Relaxed point defects in Ba2ErBiO6 (C2/m)

Each is one defect in a periodic cell, named by the atoms that it adds and removes. Nearby atoms may have rearranged, and its site needn't be the most stable one. Unless it was free, the lattice is the bulk crystal's, which may come from another functional.

Sn in place of one Bi atom (Ba26Bi12Er13O78Sn, charge -1), relaxed in r2SCAN:
130
Lattice="-8.6695 3.0216 -9.8987 -8.7479 9.0648 4.9484 7.0297 6.0432 -9.8975" pbc="T T T"
O -4.413 7.522 -16.226
O -4.366 10.618 -16.205
Ba -1.688 9.13 -16.124
Er -5.137 9.09 -14.868
O -3.222 9.05 -13.794
O -8.452 12.083 -13.81
Ba -3.409 12.084 -13.681
Ba -3.421 6.051 -13.603
Ba -8.648 15.114 -13.605
O -5.892 7.527 -13.47
O -0.655 7.576 -13.455
O -0.668 10.547 -13.476
O -5.891 10.601 -13.465
O -5.893 13.566 -13.465
Bi -6.91 6.047 -12.371
Bi -1.677 9.064 -12.37
Bi -6.913 12.083 -12.374
O -7.931 4.564 -11.281
O -7.932 7.529 -11.28
O 2.542 7.525 -11.27
O -2.694 7.581 -11.271
O -2.698 10.545 -11.276
O -7.93 10.602 -11.276
O -7.934 13.569 -11.28
O -7.931 16.646 -11.278
Ba -5.17 15.105 -11.153
Ba 0.066 6.048 -11.139
Ba -5.176 9.065 -11.149
Ba -10.403 12.079 -11.142
O -0.126 9.072 -10.95
O -5.372 6.046 -10.934
O -5.376 12.089 -10.935
O -10.601 15.097 -10.944
Er -8.685 3.05 -9.877
Er -3.445 6.043 -9.892
Er -8.686 9.04 -9.877
Er 1.825 9.065 -9.876
Er -3.438 12.088 -9.91
Er -8.674 15.114 -9.901
O -11.97 12.097 -8.853
O -1.511 12.095 -8.852
O -6.74 15.113 -8.855
O -6.746 3.03 -8.845
O -1.509 6.033 -8.85
O -6.744 9.059 -8.846
O 3.702 9.065 -8.788
Ba -1.694 9.066 -8.652
Ba -6.942 12.08 -8.651
Ba -7.012 6.044 -8.629
Ba 3.566 6.107 -8.622
Ba -12.136 9 -8.622
O -4.162 4.494 -8.517
O -9.455 4.577 -8.54
O 1.058 4.559 -8.516
O -9.457 7.513 -8.539
O 1.041 7.524 -8.523
O -4.162 7.591 -8.516
O -9.41 10.608 -8.519
O -4.177 10.551 -8.522
O 1.041 10.606 -8.522
O -9.407 13.571 -8.517
O -4.178 13.627 -8.525
Bi -5.192 3.018 -7.424
Sn -10.426 6.044 -7.424
Bi 0.039 6.04 -7.421
Bi -5.192 9.068 -7.424
Bi -10.428 12.088 -7.421
Bi 0.038 12.091 -7.422
Bi -5.195 15.107 -7.424
O -6.195 4.502 -6.324
O -0.977 4.557 -6.323
O -11.398 7.511 -6.307
O -0.992 7.517 -6.329
O -6.195 7.583 -6.322
O -6.211 10.548 -6.328
O -11.445 10.607 -6.326
O -0.991 10.613 -6.329
O -11.451 13.573 -6.332
O -6.217 13.619 -6.34
O -0.97 13.575 -6.322
Ba -3.46 6.041 -6.194
Ba -8.718 9.001 -6.224
Ba 1.859 9.065 -6.217
Ba -13.923 12.08 -6.191
Ba -3.45 12.095 -6.194
O -8.855 6.044 -6.059
O -3.643 3.013 -5.995
O 1.591 6.05 -6
O -14.108 9.058 -6.002
O -3.645 9.074 -5.996
O -8.883 12.1 -5.993
O -3.648 15.094 -6.002
Er -6.979 6.042 -4.97
Er -12.168 9.037 -4.971
Er -1.709 9.065 -4.954
Er -1.717 3.02 -4.936
Er -6.951 12.086 -4.948
O 0.221 3.02 -3.911
O -5.028 6.035 -3.896
O -10.254 9.078 -3.896
O -5.019 12.072 -3.905
Ba -5.219 3.027 -3.697
Ba 0.022 6.044 -3.697
Ba -5.221 9.06 -3.708
Ba -10.452 12.077 -3.703
O -2.457 1.482 -3.565
O -2.457 4.562 -3.569
O -2.461 7.528 -3.575
O -7.695 7.582 -3.575
O -12.933 10.598 -3.577
O -7.685 10.554 -3.557
O -2.452 10.601 -3.568
O -2.456 13.566 -3.571
Bi -3.478 6.043 -2.476
Bi -8.707 9.065 -2.474
Bi -3.474 12.085 -2.477
O -4.486 4.561 -1.37
O -4.5 7.531 -1.391
O -9.727 7.582 -1.382
O -9.725 10.545 -1.372
O -4.496 10.602 -1.381
Ba -6.965 6.037 -1.252
Ba -1.745 3.024 -1.166
Ba -6.96 12.092 -1.246
O -1.932 6.058 -1.053
O -7.163 9.06 -1.042
Er -5.228 9.058 0.003
Ba -8.733 9.068 1.255
O -5.971 7.527 1.38
O -5.968 10.604 1.381

Sn in place of one Bi atom (Ba26Bi12Er13O78Sn, atomic moments summing to 0.8 μB), relaxed in r2SCAN:
130
Lattice="-8.6695 3.0216 -9.8987 -8.7479 9.0648 4.9484 7.0297 6.0432 -9.8975" pbc="T T T"
O -4.408 7.534 -16.228
O -4.354 10.628 -16.199
Ba -1.674 9.094 -16.095
Er -5.145 9.076 -14.854
O -3.228 9.053 -13.79
O -8.455 12.083 -13.804
Ba -3.421 6.047 -13.602
Ba -3.399 12.091 -13.639
Ba -8.649 15.113 -13.609
O -5.905 7.531 -13.469
O -0.663 7.579 -13.468
O -5.887 10.61 -13.478
O -0.687 10.551 -13.485
O -5.889 13.561 -13.476
Bi -6.914 6.045 -12.371
Bi -1.677 9.062 -12.368
Bi -6.911 12.085 -12.375
O -7.937 4.568 -11.27
O -7.937 7.52 -11.268
O 2.554 7.529 -11.265
O -2.692 7.581 -11.27
O -2.694 10.547 -11.275
O -7.919 10.598 -11.277
O -7.924 13.572 -11.282
O -7.927 16.645 -11.275
Ba 0.067 6.048 -11.139
Ba -5.17 9.07 -11.144
Ba -10.404 12.081 -11.144
Ba -5.166 15.107 -11.148
O -0.121 9.074 -10.957
O -5.37 6.046 -10.941
O -5.365 12.09 -10.948
O -10.598 15.105 -10.949
Er -8.681 3.038 -9.888
Er -3.441 6.042 -9.894
Er -8.68 9.054 -9.892
Er 1.813 9.066 -9.881
Er -3.437 12.087 -9.903
Er -8.67 15.109 -9.901
O -6.754 3.034 -8.84
O -1.511 6.037 -8.845
O -6.756 9.048 -8.837
O 3.707 9.06 -8.776
O -11.975 12.088 -8.849
O -1.512 12.091 -8.848
O -6.744 15.115 -8.848
Ba 3.548 6.069 -8.653
Ba -12.151 9.034 -8.651
Ba -1.693 9.066 -8.655
Ba -6.933 12.084 -8.651
Ba -6.981 6.04 -8.627
O -4.173 4.498 -8.52
O -9.466 4.583 -8.537
O 1.054 4.559 -8.52
O -9.469 7.503 -8.544
O 1.045 7.522 -8.531
O -4.174 7.587 -8.52
O -4.188 10.547 -8.529
O -9.417 10.596 -8.518
O 1.044 10.61 -8.528
O -9.41 13.564 -8.524
O -4.183 13.627 -8.528
Bi -5.194 3.019 -7.426
Sn -10.427 6.045 -7.423
Bi 0.04 6.043 -7.423
Bi -5.195 9.065 -7.423
Bi -10.427 12.086 -7.423
Bi 0.039 12.089 -7.421
Bi -5.196 15.107 -7.426
O -6.199 4.499 -6.319
O -0.967 4.561 -6.318
O -11.388 7.505 -6.309
O -0.982 7.52 -6.326
O -6.2 7.586 -6.315
O -6.208 10.549 -6.326
O -11.437 10.594 -6.331
O -0.983 10.609 -6.328
O -11.448 13.565 -6.327
O -6.211 13.625 -6.329
O -0.968 13.573 -6.319
Ba -3.463 6.041 -6.193
Ba -8.703 9.041 -6.193
Ba 1.827 9.068 -6.22
Ba -13.923 12.082 -6.189
Ba -3.454 12.092 -6.198
O -8.861 6.049 -6.069
O -3.644 3.017 -6
O 1.601 6.06 -6.01
O -14.101 9.054 -6.008
O -3.644 9.07 -6.002
O -8.88 12.092 -5.997
O -3.646 15.095 -6.007
Er -6.968 6.041 -4.965
Er -12.175 9.049 -4.96
Er -1.714 9.066 -4.953
Er -1.719 3.021 -4.944
Er -6.952 12.086 -4.949
O 0.21 3.019 -3.9
O -5.034 6.034 -3.89
O -10.259 9.078 -3.891
O -5.024 12.082 -3.9
Ba -5.221 3.027 -3.702
Ba 0.014 6.037 -3.703
Ba -5.222 9.062 -3.708
Ba -10.451 12.082 -3.699
O -2.463 1.483 -3.572
O -2.462 4.561 -3.572
O -2.464 7.527 -3.577
O -7.708 7.579 -3.582
O -7.693 10.548 -3.569
O -12.937 10.599 -3.58
O -2.456 10.608 -3.573
O -2.467 13.58 -3.568
Bi -3.479 6.046 -2.478
Bi -8.708 9.066 -2.472
Bi -3.476 12.087 -2.476
O -4.469 4.558 -1.361
O -4.493 7.529 -1.379
O -9.721 7.582 -1.377
O -9.72 10.545 -1.37
O -4.494 10.609 -1.375
Ba -1.757 3.018 -1.208
Ba -6.964 6.038 -1.247
Ba -6.97 12.09 -1.248
O -1.928 6.056 -1.057
O -7.16 9.059 -1.05
Er -5.233 9.064 0.002
Ba -8.738 9.066 1.249
O -5.976 7.527 1.375
O -5.98 10.601 1.382

V in place of one Bi atom (Ba12Bi5Er6O36V), loosely relaxed in r2SCAN:
60
Lattice="10.4661 0 0.0008 5.2331 -9.0648 0.0004 -3.4364 0 -9.8983" pbc="T T T"
Er 12.252 -9.05 -9.883
Er 7.033 -6.041 -9.879
Er 1.787 -3.036 -9.883
O 3.69 -9.016 -8.817
O 3.691 -3.076 -8.819
Ba 8.81 -8.982 -8.622
Ba 3.438 -6.039 -8.622
O 8.996 -6.044 -8.621
Ba 8.812 -3.105 -8.619
O 6.299 -7.594 -8.529
O 11.358 -7.408 -8.493
O 0.891 -4.673 -8.496
O 6.306 -4.486 -8.529
O 1.02 -1.508 -8.522
O 6.242 -1.505 -8.521
Bi 5.273 -9.062 -7.422
V 10.508 -6.044 -7.42
Bi 5.272 -3.022 -7.423
O 9.657 -7.411 -6.35
O 4.237 -7.598 -6.316
O 9.654 -4.673 -6.348
O 4.244 -4.49 -6.316
O -0.929 -1.513 -6.322
O 4.293 -1.511 -6.324
Ba 12.202 -8.99 -6.218
O 1.547 -6.041 -6.228
Ba 7.117 -6.041 -6.229
Ba 1.736 -3.104 -6.222
O 6.854 -9.006 -6.024
O 6.853 -3.067 -6.025
Er 8.76 -9.049 -4.961
Er 3.515 -6.042 -4.962
Er 8.759 -3.036 -4.962
O 10.664 -9.051 -3.884
O 5.442 -6.046 -3.913
O 10.664 -3.039 -3.883
Ba 10.512 -6.041 -3.802
Ba 5.243 -9.053 -3.706
Ba 5.243 -3.03 -3.71
O 13.186 -7.574 -3.615
O 8.018 -7.514 -3.585
O 8.009 -4.566 -3.584
O 2.725 -4.505 -3.617
O 2.775 -1.521 -3.573
O 8.015 -1.494 -3.574
Bi 6.991 -6.043 -2.472
Bi 1.759 -3.013 -2.473
Bi 6.992 -0.006 -2.474
O 5.973 -7.519 -1.36
O 5.965 -4.57 -1.363
O 0.734 -1.526 -1.373
O 5.973 -1.497 -1.374
O 11.255 -7.579 -1.33
O 11.26 -4.509 -1.332
Ba 8.736 -9.053 -1.236
Ba 8.736 -3.029 -1.235
O 13.784 -9.043 -1.061
Ba 3.472 -6.043 -1.142
O 3.318 -3.033 -1.061
O 8.543 -6.038 -1.036

V in place of one Bi atom (Ba12Bi5Er6O36V, charge +2), loosely relaxed in r2SCAN:
60
Lattice="10.4661 0 0.0008 5.2331 -9.0648 0.0004 -3.4364 0 -9.8983" pbc="T T T"
Er 6.999 -6.008 -9.864
Er 1.779 -3.063 -9.866
O -1.559 0 -8.794
Ba 3.576 -6.04 -8.68
O 3.644 -3.014 -8.74
Ba 8.744 -2.932 -8.748
O 6.207 -4.478 -8.566
Ba 3.541 -0.027 -8.639
O 6.242 -7.575 -8.544
O 11.405 -7.446 -8.496
O 0.964 -4.79 -8.48
O 1.005 -1.515 -8.54
O 6.221 -1.502 -8.54
O 8.884 -5.779 -8.332
V 10.79 -6.198 -7.399
Bi 5.275 -3.013 -7.401
Bi 0.038 -0.015 -7.421
O 9.229 -4.993 -7.106
O 9.798 -7.418 -6.365
O 4.239 -7.621 -6.289
O 4.3 -4.518 -6.286
O -0.88 -1.57 -6.311
O 4.309 -1.513 -6.276
Ba 6.935 -6.071 -6.171
Ba 1.837 -2.975 -6.203
Ba 7.005 -0.038 -6.157
O 6.898 -8.994 -6.075
O 1.531 -5.955 -6.149
O 6.868 -3.004 -6.03
Er 8.782 -9.016 -4.959
Er 3.531 -6.048 -4.933
Er 8.698 -2.946 -4.878
O 10.654 -3.171 -3.936
O 10.628 -9.052 -3.776
O 5.383 -6.075 -3.818
Ba 5.287 -9.033 -3.702
O 8.011 -4.614 -3.675
Ba 5.21 -3.009 -3.674
O 13.148 -7.571 -3.61
O 7.985 -7.524 -3.597
Ba 10.518 -6.072 -3.614
O 2.741 -4.525 -3.603
O 2.709 -1.533 -3.648
O 8.008 -1.474 -3.571
Bi 7.013 -6.037 -2.478
Bi 1.751 -3.03 -2.504
Bi 12.235 -9.049 -2.423
O 0.744 -1.544 -1.387
O 6.031 -7.496 -1.316
O 6.06 -4.543 -1.347
O 11.305 -4.504 -1.295
O 6.033 -1.484 -1.303
O 11.363 -7.536 -1.216
Ba 3.525 -6.019 -1.236
Ba 8.707 -3.016 -1.188
Ba 3.519 -0.01 -1.238
O 13.827 -9.044 -1.076
O 8.631 -6.033 -1.111
O 3.362 -3.017 -1.132
Er 5.242 -9.06 -0.016

V in place of one Bi atom (Ba12Bi5Er6O36V, charge +4), loosely relaxed in r2SCAN:
60
Lattice="10.4661 0 0.0008 5.2331 -9.0648 0.0004 -3.4364 0 -9.8983" pbc="T T T"
Er 7.095 -6.039 -9.834
Ba 3.644 -6.043 -8.71
O 3.615 -3.031 -8.706
Ba 8.739 -2.978 -8.734
O -1.621 -0.01 -8.705
Ba 3.513 -0.039 -8.727
O 6.173 -7.576 -8.588
O 9.055 -6.051 -8.553
O 6.182 -4.509 -8.578
O 0.979 -1.483 -8.616
O 6.203 -1.536 -8.628
O 11.317 -7.459 -8.533
O 0.84 -4.626 -8.533
V 10.73 -6.045 -7.704
Bi 5.284 -2.984 -7.425
Bi 0.047 -0.03 -7.425
O 1.574 -6.041 -6.4
O -0.806 -1.622 -6.304
O 4.42 -1.393 -6.312
O 6.96 -9.001 -6.157
O 4.325 -7.629 -6.237
Ba 6.826 -6.045 -6.155
O 4.335 -4.45 -6.229
O 6.966 -3.067 -6.16
Ba 1.842 -2.955 -6.186
Ba 7.067 -0.055 -6.187
O 9.562 -6.813 -6.115
O 9.555 -5.376 -6.111
Er 3.441 -6.04 -5.002
Er 8.712 -3.002 -4.877
Er 3.484 -0.001 -4.886
O 10.6 -8.992 -3.819
O 10.604 -3.115 -3.834
Ba 5.242 -9.042 -3.703
O 13.096 -7.557 -3.676
O 5.287 -6.048 -3.75
O 2.644 -4.521 -3.67
Ba 5.235 -3.038 -3.702
O 2.695 -1.561 -3.707
O 7.944 -1.449 -3.692
O 7.876 -7.536 -3.613
O 7.865 -4.542 -3.621
Ba 10.497 -6.046 -3.508
Bi 12.226 -9.055 -2.49
Bi 6.984 -6.041 -2.458
Bi 1.758 -3.023 -2.496
O 0.837 -1.531 -1.35
Ba 3.501 -6.04 -1.349
O 6.071 -4.589 -1.255
O 6.086 -1.489 -1.339
Ba 8.732 -9.049 -1.215
O 13.873 -9.04 -1.196
O 11.353 -7.592 -1.241
O 6.083 -7.494 -1.248
O 8.695 -6.029 -1.186
O 11.366 -4.491 -1.24
O 3.41 -3.017 -1.204
Ba 8.735 -3.024 -1.207
Er 5.241 -3.004 -0.03
Er 0.009 -0.012 -0.034

V in place of one Bi atom (Ba12Bi5Er6O36V, charge -2), loosely relaxed in r2SCAN:
60
Lattice="10.4661 0 0.0008 5.2331 -9.0648 0.0004 -3.4364 0 -9.8983" pbc="T T T"
Er 12.237 -9.015 -9.876
Er 7.022 -6.072 -9.873
Er 1.819 -3.04 -9.865
O 3.738 -9.017 -8.875
O 3.761 -3.07 -8.861
O 9.028 -6.048 -8.675
Ba 8.807 -3.114 -8.666
Ba 8.823 -8.974 -8.615
Ba 3.439 -6.051 -8.617
O 6.351 -7.622 -8.47
O 11.384 -7.383 -8.469
O 6.341 -4.513 -8.498
O 1.122 -1.505 -8.462
O 6.287 -1.482 -8.483
O 0.973 -4.669 -8.443
V 10.516 -6.027 -7.413
Bi 5.286 -3.024 -7.424
Bi 0.052 -0.023 -7.424
O 4.22 -7.627 -6.369
O 9.654 -7.382 -6.394
O 9.605 -4.68 -6.41
O 4.23 -4.522 -6.36
O -1.016 -1.515 -6.398
O 4.285 -1.486 -6.358
Ba 12.22 -8.977 -6.244
O 1.539 -6.052 -6.183
Ba 7.125 -6.047 -6.233
Ba 1.767 -3.107 -6.186
O 6.833 -9.02 -5.972
O 6.809 -3.079 -5.984
Er 8.798 -9.017 -4.968
Er 3.553 -6.074 -4.971
Er 8.748 -3.036 -4.981
O 10.643 -3.077 -4.111
O 10.769 -8.963 -3.974
O 5.526 -6.086 -3.983
Ba 10.566 -5.978 -3.754
Ba 5.19 -3.04 -3.695
Ba 0.042 -0.029 -3.675
O 13.286 -7.609 -3.583
O 8.087 -7.474 -3.572
O 2.875 -4.62 -3.638
O 8.051 -4.561 -3.552
O 3.029 -1.396 -3.57
O 8.061 -1.495 -3.545
Bi 7.006 -6.042 -2.475
Bi 1.77 -2.993 -2.477
Bi 7.003 -0.001 -2.475
O 11.185 -7.617 -1.359
O 5.928 -7.487 -1.39
O 5.957 -4.57 -1.389
O 5.954 -1.504 -1.417
O 0.512 -1.405 -1.372
O 11.129 -4.629 -1.329
Ba 3.502 -0.03 -1.27
Ba 3.442 -5.983 -1.176
Ba 8.814 -3.035 -1.25
O 13.708 -8.971 -0.984
O 8.483 -6.093 -0.966
O 3.367 -3.072 -0.85

V in place of one Bi atom (Ba12Bi5Er6O36V, charge -4), loosely relaxed in r2SCAN:
60
Lattice="10.4661 0 0.0008 5.2331 -9.0648 0.0004 -3.4364 0 -9.8983" pbc="T T T"
Er 12.23 -9.014 -9.858
Er 7.018 -6.044 -9.87
Er 1.766 -3.07 -9.858
O 3.757 -9.021 -8.883
O 3.759 -3.07 -8.888
O 9.004 -6.043 -8.745
Ba 8.787 -8.934 -8.632
Ba 3.439 -6.045 -8.618
Ba 8.782 -3.144 -8.626
O 6.326 -4.491 -8.458
O 6.317 -7.584 -8.45
O 11.444 -7.377 -8.387
O 0.976 -4.706 -8.387
O 1.106 -1.519 -8.442
O 6.328 -1.492 -8.441
V 10.548 -6.043 -7.381
Bi 5.269 -3.001 -7.426
Bi 0.036 -0.018 -7.424
O 9.574 -7.376 -6.45
O 9.575 -4.712 -6.455
O 4.19 -7.6 -6.391
O 4.199 -4.496 -6.403
O -1.007 -1.536 -6.404
O 4.212 -1.493 -6.403
Ba 7.139 -6.038 -6.254
Ba 12.24 -8.985 -6.208
Ba 1.775 -3.104 -6.205
O 1.504 -6.041 -6.113
O 6.783 -9.01 -5.961
O 6.785 -3.064 -5.965
Er 8.781 -9.008 -4.985
Er 3.563 -6.04 -4.956
Er 8.782 -3.077 -4.987
O 10.721 -8.856 -4.183
O 10.718 -3.249 -4.18
O 5.569 -6.055 -4.035
Ba 10.571 -6.048 -3.709
Ba 5.216 -3.006 -3.663
Ba -0.025 -0.003 -3.655
O 8.075 -7.483 -3.552
O 13.403 -7.506 -3.595
O 2.956 -4.554 -3.607
O 8.06 -4.595 -3.555
O 8.292 -1.613 -3.577
O 3.054 -1.398 -3.57
Bi 6.99 -6.042 -2.473
Bi 1.757 -2.993 -2.473
Bi 6.992 -0.024 -2.469
O 5.92 -7.49 -1.393
O 11.014 -7.527 -1.351
O 5.906 -4.6 -1.396
O 11.029 -4.57 -1.357
O 5.687 -1.624 -1.389
O 0.447 -1.4 -1.388
Ba 8.766 -3.01 -1.285
Ba 3.533 -0.01 -1.28
Ba 3.414 -6.043 -1.191
O 8.42 -6.032 -0.926
O 13.73 -8.846 -0.767
O 3.262 -3.23 -0.766

V in place of one Bi atom (Ba12Bi5Er6O36V, charge -3, atomic moments summing to 1 μB), loosely relaxed in r2SCAN:
60
Lattice="10.4661 0 0.0008 5.2331 -9.0648 0.0004 -3.4364 0 -9.8983" pbc="T T T"
Er 1.78 -9.018 -9.87
Er 7.017 -6.055 -9.875
Er 1.802 -3.054 -9.864
O 3.766 -9.025 -8.891
O 3.771 -3.083 -8.878
O 9.037 -6.043 -8.706
Ba 8.798 -3.118 -8.656
Ba 8.808 -8.959 -8.63
Ba 3.439 -6.049 -8.613
O 6.351 -7.601 -8.454
O 6.35 -4.5 -8.474
O 6.316 -1.485 -8.458
O 11.42 -7.38 -8.432
O 0.979 -4.687 -8.416
O 1.13 -1.513 -8.446
V 10.524 -6.032 -7.421
Bi 5.285 -3.012 -7.425
Bi 0.053 -0.02 -7.424
O 4.21 -7.61 -6.39
O 9.617 -7.382 -6.423
O 9.591 -4.692 -6.433
O 4.225 -4.507 -6.38
O -1.015 -1.524 -6.408
O 4.246 -1.492 -6.387
Ba 12.232 -8.967 -6.221
Ba 7.137 -6.047 -6.24
Ba 1.775 -3.113 -6.192
O 1.528 -6.042 -6.148
O 6.806 -9.019 -5.956
O 6.8 -3.076 -5.97
Er 8.793 -9.015 -4.978
Er 3.559 -6.056 -4.971
Er 8.77 -3.054 -4.985
O 10.744 -8.915 -4.084
O 10.684 -3.146 -4.144
O 5.554 -6.077 -4.01
Ba 10.579 -6.012 -3.744
Ba 5.209 -3.017 -3.676
Ba 0.006 -0.024 -3.667
O 13.355 -7.554 -3.602
O 8.091 -7.482 -3.556
O 2.927 -4.59 -3.618
O 8.063 -4.581 -3.554
O 8.169 -1.564 -3.565
O 3.049 -1.399 -3.567
Bi 7.004 -6.044 -2.475
Bi 1.771 -2.994 -2.477
Bi 7.004 -0.01 -2.475
O 5.93 -7.493 -1.397
O 5.931 -4.591 -1.394
O 5.85 -1.574 -1.392
O 0.485 -1.408 -1.381
O 11.109 -7.566 -1.34
O 11.089 -4.6 -1.342
Ba 8.797 -3.021 -1.273
Ba 3.536 -0.027 -1.282
Ba 3.429 -6.01 -1.202
O 13.734 -8.907 -0.871
O 8.455 -6.065 -0.942
O 3.323 -3.133 -0.807

V in place of one Bi atom (Ba12Bi5Er6O36V, charge -1, atomic moments summing to 1 μB), loosely relaxed in r2SCAN:
60
Lattice="10.4661 0 0.0008 5.2331 -9.0648 0.0004 -3.4364 0 -9.8983" pbc="T T T"
Er 1.796 -9.05 -9.876
Er 7.014 -6.024 -9.879
Er 1.772 -3.052 -9.882
O 3.724 -9.009 -8.851
O 3.712 -3.074 -8.859
Ba 8.8 -8.979 -8.65
Ba 3.431 -6.037 -8.617
O 9.009 -6.036 -8.648
Ba 8.805 -3.105 -8.629
O 6.319 -7.576 -8.502
O 11.388 -7.407 -8.469
O 0.899 -4.685 -8.479
O 6.327 -4.465 -8.506
O 1.035 -1.518 -8.505
O 6.291 -1.5 -8.478
Bi 5.27 -9.06 -7.426
V 10.506 -6.047 -7.428
Bi 5.267 -3.011 -7.426
O 9.617 -7.415 -6.377
O 9.643 -4.689 -6.369
O 4.221 -4.481 -6.356
O -0.953 -1.531 -6.357
O 4.236 -1.517 -6.36
O 4.213 -7.589 -6.339
Ba 12.2 -8.978 -6.191
O 1.531 -6.037 -6.203
Ba 7.114 -6.04 -6.234
Ba 1.739 -3.104 -6.23
O 6.811 -9.01 -5.997
O 6.829 -3.076 -5.997
Er 8.743 -9.045 -4.979
Er 3.525 -6.025 -4.974
Er 8.767 -3.052 -4.969
O 10.634 -9.045 -3.996
O 5.476 -6.027 -3.956
O 10.703 -3.066 -3.93
Ba 10.533 -6.073 -3.785
Ba 5.202 -9.052 -3.696
Ba 5.249 -3.001 -3.696
O 8.03 -7.517 -3.568
O 13.248 -7.504 -3.631
O 8.04 -4.585 -3.573
O 2.767 -4.481 -3.609
O 8.12 -1.558 -3.588
O 2.784 -1.514 -3.554
Bi 6.986 -6.044 -2.477
Bi 1.754 -3.014 -2.476
Bi 6.989 -0.012 -2.477
O 5.95 -7.519 -1.383
O 5.929 -4.59 -1.378
O 11.218 -4.496 -1.356
O 5.866 -1.568 -1.373
O 0.714 -1.526 -1.389
Ba 8.772 -9.055 -1.253
O 11.182 -7.519 -1.312
Ba 8.726 -3.003 -1.263
Ba 3.439 -6.072 -1.174
O 13.805 -9.036 -0.951
O 8.498 -6.02 -0.997
O 3.275 -3.064 -1.025

V in place of one Bi atom (Ba12Bi5Er6O36V, charge +1, atomic moments summing to 0.8 μB), loosely relaxed in r2SCAN:
60
Lattice="10.4661 0 0.0008 5.2331 -9.0648 0.0004 -3.4364 0 -9.8983" pbc="T T T"
Er 12.244 -9.042 -9.891
Er 1.767 -3.044 -9.896
O 3.674 -9.026 -8.802
O 3.653 -3.069 -8.795
Ba 3.482 -6.04 -8.644
O 8.981 -6.038 -8.619
O 6.277 -4.487 -8.555
Ba 8.787 -3.009 -8.631
Ba 3.555 -0.026 -8.649
O 6.295 -7.583 -8.547
O 11.333 -7.387 -8.48
O 0.81 -4.697 -8.522
O 0.998 -1.507 -8.537
O 6.21 -1.502 -8.541
Bi 5.278 -9.053 -7.424
Bi 5.265 -3.028 -7.424
V 10.618 -6.07 -7.324
O 9.633 -7.398 -6.396
O 9.642 -4.692 -6.373
O 4.246 -7.588 -6.317
O 4.255 -4.498 -6.309
O -0.918 -1.502 -6.312
O 4.298 -1.516 -6.316
Ba 12.237 -9.059 -6.193
O 1.555 -6.03 -6.213
Ba 7.097 -6.029 -6.215
Ba 1.755 -3.046 -6.205
O 6.867 -3.047 -6.056
O 6.868 -9.015 -6.049
Er 8.755 -9.047 -4.963
Er 8.763 -3.048 -4.97
Er 3.541 -6.041 -4.943
O 10.646 -9.042 -3.875
O 5.425 -6.052 -3.895
O 10.649 -3.053 -3.868
Ba 10.503 -6.036 -3.732
Ba 5.248 -3.014 -3.71
Ba 0.012 -0.005 -3.704
O 13.166 -7.573 -3.633
O 8.006 -7.507 -3.601
O 7.987 -4.565 -3.6
O 2.717 -4.503 -3.625
O 2.746 -1.522 -3.606
O 7.991 -1.49 -3.607
Bi 6.988 -6.041 -2.479
Bi 1.756 -3.011 -2.475
Bi 6.988 -0.006 -2.48
O 5.988 -7.515 -1.353
O 5.971 -4.574 -1.359
O 0.743 -1.528 -1.353
O 5.992 -1.497 -1.353
Ba 8.727 -9.064 -1.254
O 11.268 -7.578 -1.321
O 11.285 -4.513 -1.316
Ba 8.723 -3.02 -1.255
Ba 3.486 -6.051 -1.196
O 13.792 -9.04 -1.083
O 8.552 -6.034 -1.067
O 3.322 -3.019 -1.083
Er 10.432 -6.036 -0.014

V in place of one Bi atom (Ba12Bi5Er6O36V, charge +3, atomic moments summing to 0.9 μB), loosely relaxed in r2SCAN:
60
Lattice="10.4661 0 0.0008 5.2331 -9.0648 0.0004 -3.4364 0 -9.8983" pbc="T T T"
Er 1.774 -3.046 -9.865
Ba 8.697 -2.849 -8.759
O -1.565 -0.077 -8.761
Ba 3.629 -6.028 -8.676
O 3.624 -3.122 -8.691
O 6.179 -7.557 -8.583
O 8.874 -6.068 -8.607
O 6.149 -1.511 -8.615
Ba 3.499 -0.067 -8.644
O 6.27 -4.488 -8.525
O 1.038 -1.51 -8.513
O 11.616 -7.471 -8.359
O 0.837 -4.778 -8.437
O 9.157 -5.273 -7.521
V 10.905 -6.257 -7.351
Bi 5.292 -3.012 -7.395
Bi 0.05 -0.01 -7.411
O 4.255 -7.602 -6.284
O 9.818 -7.325 -6.322
O 4.333 -1.487 -6.29
O 4.394 -4.501 -6.197
Ba 1.871 -2.932 -6.168
O -0.812 -1.563 -6.248
O 6.933 -8.937 -6.104
Ba 6.837 -6.063 -6.12
O 1.57 -5.866 -6.107
O 6.959 -2.952 -6.104
Ba 7.056 -0.089 -6.12
Er 8.781 -9.013 -4.938
Er 3.52 -6.042 -4.91
Er 8.703 -2.909 -4.815
O 10.64 -3.24 -3.898
O 5.342 -6.165 -3.776
O 7.9 -4.61 -3.754
O 5.381 -0.084 -3.757
Ba 5.3 -9.036 -3.689
Ba 5.218 -2.989 -3.67
O 2.644 -1.521 -3.692
O 13.067 -7.561 -3.648
O 7.998 -7.511 -3.579
Ba 10.502 -6.061 -3.594
O 2.785 -4.501 -3.572
O 8.04 -1.45 -3.512
Bi 6.988 -6.026 -2.479
Bi 1.749 -3.02 -2.496
Bi 12.218 -9.034 -2.408
O 5.984 -4.545 -1.363
O 0.711 -1.544 -1.389
O 6.106 -7.49 -1.255
O 11.247 -7.546 -1.271
Ba 3.52 -6.016 -1.298
O 11.37 -4.502 -1.251
O 8.6 -5.889 -1.152
Ba 8.692 -2.996 -1.173
O 6.119 -1.483 -1.219
Ba 3.504 -0.016 -1.244
O 13.822 -8.877 -1.066
O 3.364 -2.915 -1.131
Er 5.249 -9.052 -0.024
Er 10.369 -6.003 -0.027
